Relaxed structures from a DFT study of the intrinsic stacking fault on (111) in a random zinc-blende Zn0.667Mg0.333Se alloy

They can include metastable forms and reference structures, such as a clean host or a free molecule. Learned potentials proposed many of the starting structures, and made any amorphous part.

The alloy (Mg24Se72Zn48), relaxed in r2SCAN:
144
Lattice="12.2213 -7.056 0 0 14.112 0 2.0369 1.176 19.9658" pbc="T T T"
Mg 8.166 -2.306 0.391
Zn 12.231 -2.293 0.377
Mg 2.097 1.196 0.353
Zn 10.179 1.184 0.428
Mg 12.204 4.67 0.426
Zn 2.032 8.244 0.437
Mg 10.165 8.208 0.407
Zn 4.138 11.718 0.411
Zn 6.134 1.184 0.453
Zn 4.071 4.703 0.462
Zn 8.087 4.682 0.471
Zn 6.053 8.201 0.455
Se 12.139 -2.309 2.843
Se 8.179 -2.292 2.943
Se 2.109 1.207 2.905
Se 6.146 1.166 2.928
Se 10.18 1.185 2.905
Se 4.112 4.656 2.923
Se 8.143 4.681 2.926
Se 6.036 8.178 2.923
Se 1.993 8.336 2.893
Se 4.167 11.722 2.886
Se 12.15 4.676 2.979
Se 10.184 8.134 2.957
Zn 6.151 -1.176 3.727
Zn 4.121 2.328 3.74
Zn 8.171 2.353 3.735
Zn 6.124 5.833 3.715
Mg 2.011 5.916 3.722
Zn 4.046 9.4 3.726
Mg 12.228 -4.691 3.787
Zn 10.18 -1.124 3.757
Zn 12.174 2.358 3.772
Zn 10.144 5.826 3.799
Mg 8.132 9.401 3.789
Mg 2.058 12.915 3.763
Se 6.175 -1.247 6.186
Se 10.197 -1.135 6.238
Se 4.008 2.286 6.205
Se 8.242 2.393 6.204
Se 12.191 2.373 6.248
Se 6.193 5.797 6.177
Se 3.981 9.343 6.202
Se 1.936 5.916 6.278
Se 10.177 5.883 6.268
Se 8.235 9.449 6.34
Se 1.941 12.961 6.31
Se 12.211 -4.659 6.355
Mg 6.158 1.159 7.036
Zn 8.204 -2.312 7.075
Zn 12.174 -2.306 7.134
Zn 1.993 1.172 7.094
Zn 10.199 1.189 7.083
Mg 4.051 4.705 7.051
Zn 8.192 4.689 7.099
Zn 12.171 4.698 7.099
Zn 1.952 8.234 7.076
Mg 6.119 8.192 7.053
Zn 10.221 8.205 7.105
Mg 4.051 11.75 7.092
Se 8.16 -2.276 9.541
Se 2.061 1.119 9.546
Se 1.933 8.224 9.544
Se 12.189 -2.261 9.593
Se 6.192 1.177 9.599
Se 10.161 1.201 9.561
Se 8.142 4.678 9.585
Se 12.212 4.683 9.569
Se 4.061 4.795 9.61
Se 6.108 8.141 9.605
Se 10.21 8.112 9.553
Se 4.101 11.826 9.655
Mg 12.227 -4.699 10.406
Zn 6.157 -1.132 10.412
Zn 10.155 -1.115 10.402
Mg 4.099 2.378 10.424
Zn 8.169 2.359 10.432
Zn 12.17 2.358 10.371
Zn 10.182 5.812 10.412
Zn 2.013 5.916 10.404
Mg 4.042 9.379 10.417
Mg 8.179 9.4 10.378
Zn 2.012 12.922 10.384
Zn 6.126 5.841 10.453
Se 12.137 2.382 12.828
Se 1.969 12.982 12.846
Se 10.114 -1.204 12.867
Se 6.173 -1.135 12.867
Se 8.123 2.362 12.905
Se 2.075 5.854 12.872
Se 6.137 5.857 12.923
Se 10.189 5.871 12.884
Se 8.252 9.357 12.941
Se 12.232 -4.668 12.978
Se 4.069 2.441 12.971
Se 4.086 9.315 12.959
Zn 8.159 0.025 13.731
Mg 12.2 -0.004 13.731
Zn 10.144 3.534 13.677
Zn 4.085 6.983 13.733
Zn 8.169 7.022 13.699
Zn 12.196 7.086 13.703
Mg 2.013 10.58 13.743
Zn 10.203 -3.507 13.76
Mg 4.071 0.023 13.752
Zn 6.114 3.536 13.766
Zn 2.039 3.558 13.767
Mg 6.165 10.576 13.752
Se 10.186 3.457 16.135
Se 10.199 -3.403 16.223
Se 8.162 0.017 16.215
Se 2.023 3.541 16.231
Se 6.021 3.465 16.233
Se 4 6.999 16.2
Se 8.137 7.035 16.154
Se 12.289 7.085 16.163
Se 4.095 -0.016 16.315
Se 12.231 0.03 16.299
Se 2.142 10.546 16.305
Se 6.142 10.665 16.299
Zn 2.064 1.195 17.008
Zn 10.181 1.178 17.045
Zn 4.037 4.696 17.049
Mg 10.187 8.271 17.029
Zn 8.164 -2.298 17.075
Zn 12.251 -2.311 17.05
Zn 6.136 1.143 17.07
Mg 8.125 4.652 17.063
Mg 12.235 4.679 17.052
Zn 2.048 8.216 17.098
Mg 6.076 8.229 17.08
Zn 4.12 11.773 17.128
Se 12.294 -2.317 19.502
Se 6.23 1.112 19.538
Se 2.052 1.165 19.462
Se 10.188 1.277 19.513
Se 4.081 4.806 19.519
Se 8.143 11.691 19.541
Se 8.111 4.693 19.636
Se 12.119 4.682 19.602
Se 6.075 8.21 19.648
Se 10.08 8.177 19.596
Se 2.038 8.278 19.568
Se 4.15 11.733 19.579

The alloy (Mg24Se72Zn48), relaxed in r2SCAN:
144
Lattice="12.2213 -7.056 0 0 14.112 0 -2.0369 1.176 19.9614" pbc="T T T"
Zn 4.146 -2.393 0.397
Mg 8.153 -2.306 0.4
Mg 2.103 1.201 0.381
Zn 6.133 1.179 0.441
Zn 10.169 1.191 0.426
Zn 4.078 4.703 0.437
Zn 0.009 4.771 0.392
Zn 6.051 8.195 0.444
Mg 10.155 8.212 0.393
Mg -0.019 11.733 0.447
Zn 8.074 4.68 0.488
Zn 2.037 8.249 0.464
Se 4.188 -2.384 2.867
Se 2.136 1.22 2.941
Se 6.144 1.16 2.913
Se 10.156 1.197 2.9
Se 4.131 4.657 2.889
Se 8.112 4.68 2.947
Se -0.086 4.764 2.861
Se 10.159 8.146 2.938
Se 6.038 8.171 2.908
Se 2.015 8.347 2.93
Se 8.145 -2.294 2.955
Se -0.077 11.744 3.005
Zn 10.143 -1.115 3.736
Zn 4.167 2.361 3.75
Mg 2.049 5.9 3.709
Zn 4.093 9.427 3.735
Zn 6.132 -1.154 3.766
Zn 8.138 2.346 3.755
Mg -0.008 2.357 3.758
Zn 6.097 5.849 3.751
Zn 10.112 5.843 3.782
Zn -0.064 9.405 3.76
Mg 8.108 9.399 3.802
Mg 2.09 12.904 3.75
Se 6.117 -1.137 6.242
Se 10.094 -1.136 6.204
Se 4.18 2.398 6.217
Se 8.124 2.374 6.234
Se 6.108 5.887 6.232
Se 10.074 5.904 6.24
Se -0.09 9.329 6.224
Se 4.168 9.452 6.213
Se -0.074 2.292 6.308
Se 2.125 5.79 6.253
Se 2.116 12.86 6.288
Se 8.13 -4.665 6.361
Mg 2.074 8.206 7.043
Zn 4.151 -2.35 7.089
Zn 8.113 -2.298 7.096
Mg 2.099 1.169 7.077
Zn 6.134 1.189 7.083
Zn 10.095 1.163 7.063
Mg -0.037 4.724 7.088
Zn 4.144 4.69 7.116
Zn 8.098 4.703 7.076
Zn 6.125 8.208 7.069
Zn 10.118 8.205 7.104
Mg -0.044 11.748 7.08
Se 4.1 -2.3 9.55
Se 10.078 1.158 9.533
Se 6.12 8.112 9.522
Se 8.128 -2.263 9.566
Se 2.126 1.175 9.632
Se 6.091 1.194 9.561
Se 4.078 4.675 9.597
Se 8.138 4.681 9.55
Se -0.018 4.801 9.638
Se 2.045 8.152 9.598
Se 10.193 8.154 9.554
Se 0.016 11.823 9.647
Zn 2.084 -1.148 10.402
Zn 6.096 -1.126 10.393
Zn 10.153 -1.139 10.418
Mg 0.014 2.37 10.417
Zn 4.106 2.357 10.446
Zn 8.099 2.355 10.361
Zn 6.116 5.817 10.405
Zn 2.058 5.85 10.447
Zn 10.153 5.852 10.396
Mg -0.034 9.375 10.404
Mg 4.11 9.39 10.404
Mg 8.139 9.411 10.387
Se 8.066 2.382 12.819
Se 6.044 -1.206 12.861
Se 10.216 -1.203 12.882
Se 2.1 -1.143 12.86
Se 4.055 2.362 12.914
Se 2.064 5.857 12.919
Se 6.12 5.875 12.878
Se 10.116 5.919 12.853
Se 0.009 9.31 12.95
Se 8.157 -4.669 12.964
Se -0.009 2.437 12.969
Se 4.18 9.354 12.958
Mg 0 0.019 13.75
Zn 4.086 0.019 13.723
Mg 8.123 0 13.734
Zn 6.078 3.537 13.673
Mg 10.162 3.517 13.748
Zn 0.011 6.981 13.732
Zn 4.097 7.015 13.7
Zn 8.125 7.088 13.703
Zn 6.136 -3.506 13.76
Zn 10.183 -3.503 13.767
Zn 2.036 3.535 13.759
Mg 2.085 10.572 13.75
Se 6.122 3.458 16.131
Se 10.168 -3.517 16.232
Se 6.132 -3.403 16.222
Se 4.089 0.018 16.208
Se 1.945 3.466 16.227
Se -0.074 6.997 16.201
Se 4.064 7.033 16.152
Se 8.221 7.087 16.164
Se 8.162 0.033 16.301
Se 10.29 3.49 16.311
Se 2.065 10.666 16.296
Se 0.021 14.093 16.314
Zn 10.218 -5.86 17.016
Zn 6.109 1.177 17.038
Mg 4.055 4.647 17.049
Zn -0.039 4.693 17.05
Mg 6.114 8.269 17.022
Zn 4.092 -2.299 17.063
Zn 8.179 -2.307 17.054
Zn 2.061 1.144 17.061
Zn 10.2 1.162 17.109
Mg 8.164 4.684 17.059
Mg 2.001 8.23 17.073
Zn 0.045 11.772 17.136
Se 10.205 -5.884 19.473
Se 8.218 -2.306 19.507
Se 2.15 1.115 19.528
Se 6.113 1.273 19.505
Se 0.002 4.805 19.52
Se 4.071 11.686 19.527
Se 10.187 1.231 19.581
Se 4.04 4.686 19.618
Se 8.042 4.693 19.612
Se 1.994 8.214 19.639
Se 6.002 8.169 19.588
Se 0.073 11.736 19.588

The alloy (Mg24Se72Zn48), relaxed in r2SCAN:
144
Lattice="12.2213 -7.056 0 0 14.112 0 0 -2.352 19.9642" pbc="T T T"
Mg 10.158 -5.905 0.394
Zn 4.145 -2.39 0.413
Mg 8.163 -2.307 0.397
Mg 2.1 1.198 0.375
Zn 6.138 1.18 0.426
Zn 10.172 1.182 0.429
Mg 12.203 4.674 0.426
Zn 0.009 4.77 0.376
Zn 6.057 8.195 0.425
Zn 4.074 4.707 0.472
Zn 8.084 4.679 0.495
Zn 2.034 8.244 0.456
Se 12.138 -2.292 2.84
Se 10.166 -5.975 2.941
Se 4.185 -2.379 2.891
Se 2.121 1.214 2.935
Se 6.156 1.159 2.892
Se 10.166 1.184 2.905
Se 4.126 4.665 2.936
Se 6.048 8.175 2.883
Se 2.003 8.337 2.919
Se 8.171 -2.293 2.952
Se 8.136 4.679 2.957
Se 12.146 4.689 2.977
Zn 4.167 2.33 3.727
Zn 8.148 2.337 3.748
Zn 12.157 2.366 3.749
Mg 2.016 5.905 3.744
Zn 6.126 5.864 3.744
Zn 4.089 9.403 3.701
Mg 8.115 -4.715 3.79
Mg 12.206 -4.683 3.751
Mg 2.067 -1.208 3.767
Zn 6.161 -1.151 3.75
Zn 10.17 -1.126 3.763
Zn 10.142 5.84 3.807
Se 6.201 -1.13 6.218
Se 10.165 -1.147 6.243
Se 4.173 2.269 6.185
Se 8.151 2.354 6.226
Se 12.117 2.372 6.214
Se 6.201 5.926 6.218
Se 4.141 9.337 6.168
Se 8.151 -4.667 6.345
Se 12.123 -4.663 6.303
Se 1.971 -1.245 6.312
Se 1.946 5.81 6.3
Se 10.164 5.913 6.277
Mg 4.118 4.668 7.046
Zn 8.171 4.682 7.043
Zn 10.147 -5.862 7.136
Mg 4.134 -2.382 7.068
Zn 12.122 -2.353 7.121
Zn 8.166 -2.318 7.101
Mg 2.024 1.193 7.078
Zn 6.173 1.169 7.098
Zn 10.144 1.18 7.076
Zn 12.142 4.676 7.068
Mg 2.005 8.245 7.077
Zn 6.147 8.242 7.081
Se 10.175 1.158 9.549
Se 8.162 4.589 9.501
Se 12.22 4.633 9.526
Se 6.109 8.286 9.545
Se 10.158 -5.812 9.597
Se 4.161 -2.359 9.624
Se 12.106 -2.366 9.578
Se 8.125 -2.324 9.577
Se 6.111 1.151 9.584
Se 2.028 1.273 9.632
Se 4.085 4.614 9.599
Se 2.054 8.31 9.644
Zn 8.117 -4.657 10.383
Zn 12.193 -4.679 10.42
Mg 2.046 -1.161 10.402
Zn 6.135 -1.166 10.444
Zn 10.127 -1.16 10.384
Zn 8.149 2.297 10.393
Zn 12.187 2.337 10.387
Mg 2.011 5.855 10.396
Mg 6.148 5.861 10.394
Mg 10.174 5.866 10.408
Zn 4.113 9.442 10.421
Zn 4.098 2.317 10.457
Se 10.098 -1.139 12.837
Se 12.153 2.395 12.846
Se 8.075 -4.735 12.855
Se 6.085 -1.163 12.913
Se 0.034 2.322 12.884
Se 4.1 2.329 12.925
Se 8.153 2.349 12.87
Se 2.05 5.785 12.946
Se 6.219 5.826 12.95
Se 4.133 9.443 12.873
Se 2.027 -1.092 12.958
Se 10.193 5.91 12.978
Zn 6.123 -3.505 13.725
Mg 10.157 -3.53 13.727
Zn 8.105 0.015 13.678
Mg 12.203 -0.006 13.745
Zn 2.047 3.457 13.732
Zn 6.134 3.489 13.7
Zn 10.159 3.553 13.704
Zn 0.002 0.024 13.769
Zn 4.068 0.006 13.762
Mg 4.126 7.042 13.754
Zn 8.169 7.08 13.76
Mg 2.032 10.607 13.751
Se 8.148 -0.065 16.136
Se 12.208 -7.043 16.233
Se 6.125 -3.508 16.209
Se 3.981 -0.061 16.231
Se 1.962 3.471 16.201
Se 6.1 3.508 16.152
Se 10.257 3.555 16.164
Se 8.165 7.182 16.222
Se 10.197 -3.496 16.295
Se 0.107 7.022 16.309
Se 4.105 7.137 16.301
Se 2.057 10.566 16.315
Zn 10.215 -5.836 17.05
Zn 8.147 -2.35 17.034
Mg 8.153 4.741 17.02
Zn 0.031 11.781 17.012
Zn 4.097 -2.384 17.064
Mg 6.086 1.126 17.063
Zn 2 1.169 17.056
Mg 10.197 1.152 17.059
Zn 0.012 4.692 17.1
Mg 4.037 4.7 17.078
Zn 2.085 8.244 17.137
Zn 6.128 8.29 17.069
Se 10.257 -5.842 19.502
Se 4.187 -2.414 19.532
Se 8.154 -2.258 19.5
Se 2.046 1.278 19.528
Se 6.108 8.164 19.533
Se 0.02 11.754 19.466
Se 6.074 1.168 19.636
Se 10.078 1.155 19.611
Se 8.045 4.636 19.584
Se 4.032 4.68 19.645
Se 0.001 4.757 19.571
Se 2.116 8.205 19.59

The alloy (Mg24Se72Zn48), relaxed in r2SCAN:
144
Lattice="12.2213 -7.056 0 0 14.112 0 -2.0369 1.176 19.9668" pbc="T T T"
Zn 4.143 -2.388 0.398
Mg 8.162 -2.315 0.398
Mg 2.104 1.205 0.357
Zn 6.138 1.177 0.434
Zn 10.174 1.18 0.433
Zn 4.078 4.712 0.443
Zn 0.011 4.765 0.378
Zn 6.054 8.194 0.436
Mg 10.162 8.204 0.401
Zn 2.037 8.255 0.443
Mg -0.013 11.726 0.438
Zn 8.087 4.673 0.49
Se -0.082 4.746 2.844
Se 4.173 -2.367 2.872
Se 2.13 1.236 2.911
Se 6.148 1.158 2.903
Se 10.165 1.178 2.911
Se 4.123 4.678 2.9
Se 6.037 8.171 2.898
Se 2.011 8.358 2.904
Se 8.168 -2.308 2.954
Se 8.138 4.667 2.95
Se 10.17 8.126 2.95
Se -0.066 11.726 2.995
Mg 2.064 -1.175 3.743
Zn 6.151 -1.165 3.736
Zn 10.17 -1.135 3.749
Zn 4.162 2.363 3.714
Zn 6.124 5.844 3.728
Mg 2.019 5.926 3.692
Zn 4.085 9.429 3.707
Zn 8.146 2.331 3.752
Mg -0.006 2.351 3.768
Zn 10.143 5.822 3.796
Zn -0.059 9.396 3.769
Mg 8.113 9.38 3.791
Se 6.189 -1.191 6.2
Se 10.169 -1.192 6.223
Se 8.145 2.315 6.228
Se 4.157 2.417 6.172
Se 6.187 5.836 6.198
Se 1.966 5.942 6.237
Se -0.098 9.354 6.239
Se 4.138 9.468 6.178
Se 1.976 -1.098 6.282
Se -0.078 2.319 6.327
Se 10.161 5.847 6.261
Se 8.146 9.37 6.346
Zn 6.144 -3.497 7.046
Zn 10.147 -3.509 7.082
Mg 4.118 0.034 7.09
Zn 8.172 -0.013 7.072
Mg 2.045 3.545 7.091
Zn 6.16 3.527 7.053
Zn 10.131 3.51 7.056
Zn -0.063 7.029 7.078
Zn 8.156 7.009 7.094
Mg 4.107 7.059 7.071
Mg 2.004 10.595 7.064
Zn -0.071 14.09 7.11
Se 6.098 -3.414 9.504
Se 10.178 -3.448 9.53
Se 6.095 3.51 9.54
Se 10.089 3.534 9.526
Se 0.016 6.963 9.544
Se 8.148 0.012 9.56
Se 2.134 3.54 9.64
Se 4.085 6.982 9.633
Se 8.109 6.985 9.558
Se 2.028 10.651 9.617
Se -0.037 14.034 9.575
Se 4.079 0.046 9.651
Mg 8.126 -4.686 10.387
Zn 10.182 -1.157 10.39
Zn 2.045 -1.132 10.409
Zn 6.108 -1.129 10.409
Mg 0.006 2.362 10.397
Zn 8.098 2.354 10.354
Zn 6.113 5.814 10.423
Zn 10.132 5.845 10.374
Zn 2.047 5.852 10.45
Mg -0.043 9.38 10.385
Mg 4.102 9.415 10.43
Zn 4.116 2.366 10.471
Se 8.058 2.377 12.818
Se 10.119 5.919 12.838
Se 6.047 -1.22 12.877
Se 10.226 -1.21 12.861
Se 2.089 -1.116 12.867
Se 4.054 2.367 12.936
Se 2.049 5.873 12.924
Se 6.119 5.865 12.897
Se 0.007 9.312 12.934
Se 8.157 -4.678 12.967
Se -0.009 2.449 12.953
Se 4.186 9.35 12.979
Mg -0.012 0.036 13.744
Zn 4.092 0.021 13.731
Mg 8.132 -0.007 13.722
Zn 6.081 3.531 13.696
Mg 10.158 3.517 13.729
Zn -0.002 6.989 13.738
Zn 4.093 7.01 13.711
Zn 8.126 7.078 13.706
Mg 2.082 10.585 13.724
Zn 6.142 -3.515 13.779
Zn 10.181 -3.504 13.762
Zn 2.031 3.546 13.759
Se 6.122 3.455 16.149
Se 10.169 -3.516 16.228
Se 6.131 -3.41 16.237
Se 4.09 0.015 16.213
Se 1.943 3.469 16.226
Se -0.079 7.004 16.201
Se 4.063 7.029 16.162
Se 8.223 7.083 16.166
Se 8.163 0.028 16.293
Se 10.291 3.49 16.297
Se 2.065 10.67 16.278
Se 0.019 14.099 16.308
Zn 10.217 -5.858 17.016
Zn 6.113 1.169 17.043
Zn -0.039 4.698 17.046
Mg 6.117 8.261 17.031
Zn 4.087 -2.302 17.068
Zn 8.181 -2.309 17.055
Zn 2.061 1.145 17.057
Zn 10.193 1.166 17.105
Mg 4.052 4.645 17.062
Mg 8.17 4.68 17.063
Mg 2 8.237 17.066
Zn 0.047 11.774 17.12
Se 10.206 -5.89 19.472
Se 8.223 -2.317 19.507
Se 2.154 1.117 19.524
Se 6.118 1.265 19.51
Se 0.009 4.811 19.514
Se 4.069 11.687 19.533
Se 10.187 1.228 19.577
Se 4.043 4.69 19.632
Se 8.049 4.68 19.615
Se 1.997 8.217 19.633
Se 6.009 8.163 19.597
Se 0.078 11.739 19.573

The alloy (Mg24Se72Zn48), relaxed in r2SCAN:
144
Lattice="12.2213 -7.056 0 0 14.112 0 0 -2.352 19.9646" pbc="T T T"
Mg 10.161 -5.909 0.398
Zn 4.141 -2.385 0.394
Mg 8.163 -2.31 0.39
Mg 2.104 1.203 0.362
Zn 6.137 1.178 0.436
Zn 10.174 1.178 0.432
Mg 12.208 4.671 0.436
Zn 0.013 4.769 0.378
Zn 6.054 8.194 0.44
Zn 2.038 8.251 0.445
Zn 4.075 4.716 0.454
Zn 8.085 4.675 0.494
Se 12.146 -2.301 2.844
Se 10.163 -5.993 2.946
Se 4.171 -2.363 2.866
Se 8.17 -2.302 2.945
Se 2.129 1.228 2.918
Se 6.147 1.154 2.907
Se 10.166 1.169 2.909
Se 4.119 4.683 2.912
Se 6.04 8.169 2.903
Se 2.017 8.35 2.907
Se 8.135 4.666 2.954
Se 12.157 4.674 2.991
Mg 12.207 -4.7 3.741
Zn 6.151 -1.172 3.737
Zn 8.15 2.327 3.745
Zn 12.165 2.341 3.747
Zn 4.161 2.363 3.712
Zn 6.123 5.842 3.744
Mg 2.018 5.926 3.73
Zn 4.09 9.437 3.698
Mg 8.115 -4.721 3.782
Mg 2.065 -1.182 3.763
Zn 10.172 -1.143 3.76
Zn 10.142 5.816 3.801
Se 6.187 -1.207 6.2
Se 10.166 -1.206 6.237
Se 8.153 2.31 6.219
Se 12.126 2.307 6.21
Se 4.155 2.42 6.168
Se 6.191 5.837 6.218
Se 4.143 9.492 6.165
Se 8.148 -4.709 6.336
Se 12.124 -4.716 6.292
Se 1.974 -1.11 6.309
Se 10.16 5.841 6.267
Se 1.956 5.942 6.285
Zn 12.143 -7.04 7.076
Zn 6.143 -3.505 7.082
Zn 10.149 -3.52 7.135
Mg 4.13 0.036 7.08
Zn 8.165 -0.018 7.057
Zn 12.13 0.008 7.077
Mg 2.027 3.516 7.092
Zn 6.169 3.507 7.051
Zn 10.143 3.491 7.06
Mg 4.111 7.097 7.057
Zn 8.166 7.053 7.068
Mg 2 10.568 7.08
Se 12.205 -6.991 9.529
Se 8.128 -0.022 9.54
Se 12.12 0.012 9.543
Se 6.124 3.446 9.532
Se 10.147 3.459 9.532
Se 8.147 7.15 9.52
Se 6.105 -3.486 9.561
Se 10.183 -3.508 9.606
Se 4.169 0.017 9.632
Se 2.071 3.428 9.64
Se 4.075 7.136 9.611
Se 2.008 10.504 9.639
Zn 8.123 -4.659 10.381
Zn 12.214 -4.704 10.413
Mg 2.044 -1.158 10.407
Zn 6.144 -1.179 10.439
Zn 10.13 -1.164 10.377
Zn 8.141 2.295 10.385
Zn 12.158 2.321 10.39
Mg 2.002 5.868 10.396
Mg 6.138 5.865 10.398
Mg 10.167 5.881 10.409
Zn 4.104 9.456 10.419
Zn 4.121 2.321 10.46
Se 10.094 -1.146 12.834
Se 12.147 2.393 12.85
Se 8.073 -4.748 12.855
Se 6.091 -1.171 12.912
Se 0.038 2.313 12.88
Se 4.104 2.342 12.93
Se 8.15 2.341 12.869
Se 2.046 5.792 12.945
Se 4.139 9.466 12.871
Se 2.03 -1.072 12.961
Se 6.222 5.811 12.954
Se 10.195 5.903 12.982
Zn 6.134 -3.506 13.738
Mg 10.157 -3.54 13.717
Zn 8.107 0.01 13.682
Mg 12.195 -0.009 13.74
Zn 2.044 3.462 13.73
Zn 6.14 3.483 13.716
Zn 10.152 3.546 13.711
Mg 4.13 7.054 13.723
Mg 2.028 10.62 13.733
Zn 12.219 -7.035 13.778
Zn 4.079 0.013 13.757
Zn 8.17 7.069 13.764
Se 8.151 -0.069 16.138
Se 12.208 -7.047 16.239
Se 6.129 -3.512 16.215
Se 3.985 -0.059 16.224
Se 1.962 3.473 16.197
Se 6.104 3.503 16.164
Se 10.255 3.552 16.169
Se 8.166 7.177 16.225
Se 10.198 -3.501 16.29
Se 0.105 7.018 16.304
Se 4.106 7.14 16.277
Se 2.057 10.568 16.301
Zn 8.151 -2.353 17.038
Zn 2.002 1.169 17.048
Mg 8.155 4.739 17.03
Zn 0.033 11.775 17.014
Zn 10.215 -5.837 17.053
Zn 4.096 -2.383 17.054
Mg 6.089 1.12 17.068
Mg 10.2 1.149 17.064
Zn 0.011 4.69 17.099
Mg 4.038 4.708 17.065
Zn 2.086 8.245 17.119
Zn 6.125 8.282 17.067
Se 10.26 -5.844 19.506
Se 4.19 -2.409 19.52
Se 8.154 -2.258 19.504
Se 2.047 1.282 19.518
Se 6.106 8.16 19.532
Se 0.022 11.75 19.469
Se 6.076 1.164 19.638
Se 10.083 1.152 19.617
Se 8.044 4.636 19.595
Se 4.035 4.69 19.632
Se 0.004 4.756 19.571
Se 2.115 8.209 19.572

The alloy (Mg24Se72Zn48), relaxed in r2SCAN:
144
Lattice="12.2213 -7.056 0 0 14.112 0 2.0369 1.176 19.964" pbc="T T T"
Mg 8.163 -2.314 0.405
Zn 12.23 -2.292 0.377
Mg 2.104 1.205 0.364
Zn 6.135 1.179 0.44
Zn 10.174 1.177 0.426
Mg 12.204 4.667 0.432
Zn 6.053 8.198 0.439
Mg 10.159 8.201 0.401
Zn 2.037 8.255 0.442
Zn 4.141 11.725 0.401
Zn 4.074 4.712 0.455
Zn 8.087 4.674 0.485
Se 12.143 -2.311 2.843
Se 2.136 1.236 2.92
Se 6.149 1.159 2.911
Se 10.169 1.174 2.901
Se 4.122 4.678 2.913
Se 8.139 4.668 2.944
Se 10.165 8.121 2.95
Se 6.039 8.178 2.901
Se 2.015 8.361 2.902
Se 4.176 11.747 2.874
Se 8.174 -2.308 2.963
Se 12.155 4.671 2.988
Zn 6.155 -1.166 3.741
Zn 8.155 2.332 3.741
Zn 4.166 2.363 3.736
Zn 6.127 5.849 3.722
Mg 2.016 5.932 3.699
Zn 4.086 9.434 3.713
Mg 2.062 12.934 3.744
Mg 12.212 -4.709 3.757
Zn 10.178 -1.134 3.754
Zn 12.163 2.34 3.757
Zn 10.144 5.818 3.797
Mg 8.116 9.381 3.803
Se 6.193 -1.196 6.205
Se 10.181 -1.185 6.229
Se 8.164 2.319 6.213
Se 12.122 2.301 6.223
Se 4.165 2.417 6.199
Se 6.194 5.847 6.189
Se 1.952 5.959 6.245
Se 4.135 9.475 6.185
Se 12.134 -4.745 6.312
Se 10.162 5.836 6.263
Se 1.968 13.005 6.283
Se 8.149 9.368 6.362
Zn 6.193 3.539 7.036
Zn 10.155 -3.503 7.084
Mg 4.112 0.014 7.092
Zn 8.178 -0.005 7.054
Zn 12.153 0.003 7.108
Zn 10.147 3.502 7.072
Mg 2.024 3.552 7.066
Zn 8.165 7.002 7.104
Zn 12.143 7.031 7.105
Mg 4.109 7.059 7.058
Mg 1.987 10.586 7.071
Zn 6.145 10.611 7.062
Se 10.187 -3.411 9.531
Se 8.149 0.035 9.536
Se 6.203 3.541 9.513
Se 6.089 10.668 9.526
Se 4.049 -0.062 9.647
Se 12.217 0.013 9.587
Se 10.163 3.501 9.551
Se 2.045 3.593 9.604
Se 4.104 6.965 9.616
Se 8.153 6.964 9.568
Se 12.175 6.987 9.57
Se 1.944 10.585 9.628
Mg 12.202 -4.694 10.424
Zn 6.144 -1.137 10.384
Zn 10.162 -1.115 10.393
Zn 12.156 2.346 10.396
Mg 4.116 2.379 10.426
Zn 8.16 2.351 10.4
Zn 6.139 5.823 10.429
Zn 10.172 5.813 10.41
Zn 2.034 5.897 10.425
Mg 4.059 9.389 10.416
Mg 8.156 9.411 10.358
Zn 1.979 12.915 10.411
Se 6.178 -1.13 12.844
Se 12.121 2.375 12.85
Se 10.108 -1.213 12.862
Se 8.113 2.357 12.883
Se 2.074 5.853 12.89
Se 6.135 5.856 12.906
Se 10.185 5.865 12.887
Se 8.254 9.342 12.925
Se 1.965 12.985 12.869
Se 12.227 -4.677 12.994
Se 4.076 2.457 12.973
Se 4.101 9.318 12.959
Mg 4.079 0.032 13.732
Zn 8.161 0.026 13.724
Mg 12.191 -0.013 13.734
Zn 10.127 3.529 13.681
Zn 4.089 6.984 13.733
Zn 8.165 7.014 13.696
Zn 12.187 7.078 13.723
Mg 2.014 10.572 13.729
Mg 6.179 10.584 13.734
Zn 10.195 -3.514 13.759
Zn 6.12 3.542 13.767
Zn 2.036 3.554 13.774
Se 10.18 3.455 16.137
Se 8.134 7.037 16.148
Se 10.197 -3.405 16.222
Se 8.161 0.02 16.205
Se 2.023 3.538 16.237
Se 6.024 3.471 16.231
Se 4.001 7 16.199
Se 12.29 7.081 16.18
Se 4.096 -0.014 16.301
Se 12.232 0.027 16.302
Se 2.143 10.544 16.297
Se 6.144 10.672 16.284
Zn 2.071 1.192 17.015
Zn 10.181 1.173 17.042
Zn 4.037 4.697 17.048
Mg 10.184 8.269 17.027
Zn 8.163 -2.295 17.069
Zn 12.249 -2.314 17.054
Zn 6.133 1.146 17.059
Mg 8.125 4.657 17.065
Mg 12.235 4.671 17.053
Zn 2.049 8.218 17.099
Mg 6.074 8.237 17.068
Zn 4.12 11.776 17.117
Se 12.292 -2.32 19.506
Se 6.226 1.117 19.525
Se 2.06 1.166 19.472
Se 10.186 1.265 19.509
Se 4.083 4.81 19.517
Se 8.144 11.692 19.533
Se 8.112 4.692 19.635
Se 12.118 4.677 19.606
Se 6.071 8.216 19.635
Se 10.077 8.166 19.592
Se 2.041 8.281 19.571
Se 4.152 11.739 19.57
